Relaxed point defects in Zr6Ni7Al16 (Fm-3m)

Each is one defect in a periodic cell, named by the atoms that it adds and removes. Nearby atoms may have rearranged, and its site needn't be the most stable one. Unless it was free, the lattice is the bulk crystal's, which may come from another functional.

One Zr vacancy (Al32Ni14Zr11), relaxed in r2SCAN:
57
Lattice="6.0088 0 6.0088 0 -6.0088 -6.0088 18.0264 18.0264 12.0176" pbc="T T T"
Al 2.027 -4.082 -4.084
Al 3.99 -3.987 -2.022
Al 2.027 -1.925 -1.927
Al 4.582 -1.412 -1.402
Zr 5.947 -3.675 0.005
Ni 6.064 -0.009 0.009
Al 4.576 -1.403 1.403
Al 4.582 1.402 1.412
Al 10.582 4.581 1.428
Al 7.465 -1.453 1.453
Al 7.466 1.417 1.463
Al 10.03 2.003 2.024
Al 8.02 3.985 2.024
Ni 6.032 -2.999 2.999
Ni 9.032 -0.012 2.968
Ni 6.04 2.962 3.047
Ni 9.031 6.005 2.999
Zr 5.947 -0.005 3.675
Zr 12.024 6.009 3.679
Al 10.03 3.985 4.005
Al 14.004 8.031 3.987
Al 8.057 1.908 4.101
Al 10.608 1.403 4.606
Al 7.466 4.546 4.592
Ni 9.032 3.041 6.021
Zr 12.029 3.656 6.021
Zr 9.763 6.003 6.015
Zr 14.273 6.008 6.009
Zr 12.024 8.338 6.009
Ni 9.031 9.018 6.013
Ni 15.012 9.01 6.001
Al 16.583 7.435 7.429
Al 13.438 10.591 7.435
Al 10.034 3.978 8.04
Al 14.017 8.013 8.021
Al 15.999 10.008 8.018
Zr 17.961 12.028 8.318
Zr 12.029 5.997 8.362
Ni 12.025 9.01 9.017
Ni 18.034 9.05 8.977
Ni 15.012 12.025 9.016
Ni 21.022 12.022 9.054
Al 16.035 8.02 10.006
Al 14.017 10.006 10.013
Al 13.476 7.427 10.599
Al 16.583 10.597 10.592
Al 19.445 10.603 10.556
Al 16.572 13.447 10.589
Al 19.446 13.474 10.561
Ni 18.028 12.026 12.009
Zr 21.719 12.019 12.016
Ni 21.022 14.981 12.013
Zr 17.961 15.717 12.008
Al 19.445 13.479 13.432
Al 20.045 16.122 13.922
Al 22.008 14.049 14.032
Al 22.008 16.012 15.995

One Ni vacancy (Al32Ni13Zr12), relaxed in r2SCAN:
57
Lattice="6.0088 0 6.0088 0 -6.0088 -6.0088 18.0264 18.0264 12.0176" pbc="T T T"
Al 2.011 -3.998 -4.001
Al 4.001 -3.998 -2.011
Al 2.011 -2.008 -2.011
Al 4.597 -1.411 -1.414
Zr 6.01 -3.717 -0.001
Ni 3.012 -2.997 -0.004
Zr 2.292 0.001 -0.001
Ni 9.005 2.997 0.004
Al 4.598 -1.411 1.411
Al 7.422 -1.411 1.411
Al 4.597 1.414 1.411
Al 7.42 1.411 1.414
Al 10.586 4.577 1.432
Al 10.007 2.008 2.011
Al 8.017 3.998 2.011
Ni 6.013 -2.997 2.997
Ni 3.012 0.004 2.997
Ni 9.013 0 3.004
Ni 6.009 3.004 3.004
Ni 12.013 2.997 3.012
Ni 9.005 6.005 3.012
Zr 6.01 0.001 3.717
Zr 12.017 6.008 3.703
Al 8.021 2.013 3.996
Al 10.007 3.998 4.001
Al 14.025 8.016 4.001
Al 10.604 1.411 4.597
Al 7.42 4.595 4.597
Ni 9.013 3.004 6.009
Zr 12.016 3.717 6.01
Zr 9.726 6.007 6.01
Zr 14.323 6.008 6.01
Zr 12.017 8.315 6.01
Ni 15.022 9.013 6.009
Al 16.596 7.442 7.439
Al 13.451 10.588 7.439
Al 10.005 3.996 8.021
Al 14.026 8.018 8.02
Al 16.019 10.01 8.016
Zr 12.016 6.007 8.3
Zr 18.027 12.018 8.315
Ni 18.026 9.013 9.013
Ni 15.022 12.018 9.013
Al 16.016 8.018 10.009
Al 14.026 10.007 10.009
Al 13.429 7.42 10.607
Al 16.596 10.588 10.584
Al 19.456 10.584 10.588
Al 16.593 13.448 10.588
Al 19.458 13.45 10.586
Ni 18.026 12.018 12.018
Zr 21.729 12.018 12.017
Zr 18.027 15.721 12.017
Al 19.456 13.448 13.451
Al 22.027 14.028 14.026
Al 20.037 16.018 14.026
Al 22.027 16.018 16.016

One Al vacancy (Al31Ni14Zr12), relaxed in r2SCAN:
57
Lattice="6.0088 0 6.0088 0 -6.0088 -6.0088 18.0264 18.0264 12.0176" pbc="T T T"
Al 1.997 -4.012 -3.997
Ni 3.014 -5.987 -2.979
Ni 0.021 -2.995 -2.979
Al 4.025 -3.909 -1.998
Al 2.1 -1.984 -1.998
Zr 6.017 -3.73 0.009
Zr 2.278 0.008 0.009
Ni 6.028 0.019 0.01
Al 4.568 -1.441 1.345
Al 7.42 -1.454 1.408
Al 4.554 1.411 1.408
Al 7.44 1.432 1.385
Al 10.592 4.583 1.449
Al 10.017 2.01 1.996
Al 8.018 4.008 1.996
Ni 8.917 0.041 2.888
Ni 6.05 2.908 2.888
Ni 12.018 3.017 3.006
Ni 9.026 6.009 3.006
Zr 6.021 0.012 3.644
Zr 12.015 6.006 3.765
Al 8.015 2.007 4
Al 9.988 3.979 4.021
Al 14.031 8.022 4.02
Al 10.569 1.331 4.552
Al 7.339 4.56 4.552
Ni 9.007 2.999 6.029
Zr 12 3.667 6.023
Zr 9.676 5.991 6.023
Zr 14.35 6.018 6.017
Zr 12.027 8.341 6.017
Ni 15.046 9.037 6.012
Al 16.613 7.446 7.455
Al 13.455 10.604 7.455
Al 14.031 8.022 8.013
Al 16.031 10.022 8.026
Al 10.021 4.012 8.094
Zr 12.026 6.017 8.259
Zr 18.031 12.022 8.365
Ni 18.027 9.013 9.036
Ni 15.022 12.018 9.036
Al 16.016 8.012 10.03
Al 14.02 10.007 10.03
Al 13.423 7.414 10.571
Al 16.594 10.586 10.604
Al 19.479 10.601 10.607
Al 16.61 13.47 10.607
Al 19.469 13.461 10.6
Ni 15.028 9.02 12.016
Ni 18.019 12.01 12.022
Zr 21.762 12.042 12.018
Zr 18.051 15.753 12.018
Ni 20.942 14.933 12.07
Al 19.448 13.439 13.477
Al 22.039 14.03 14.044
Al 20.039 16.031 14.044
Al 22.051 16.042 16.006
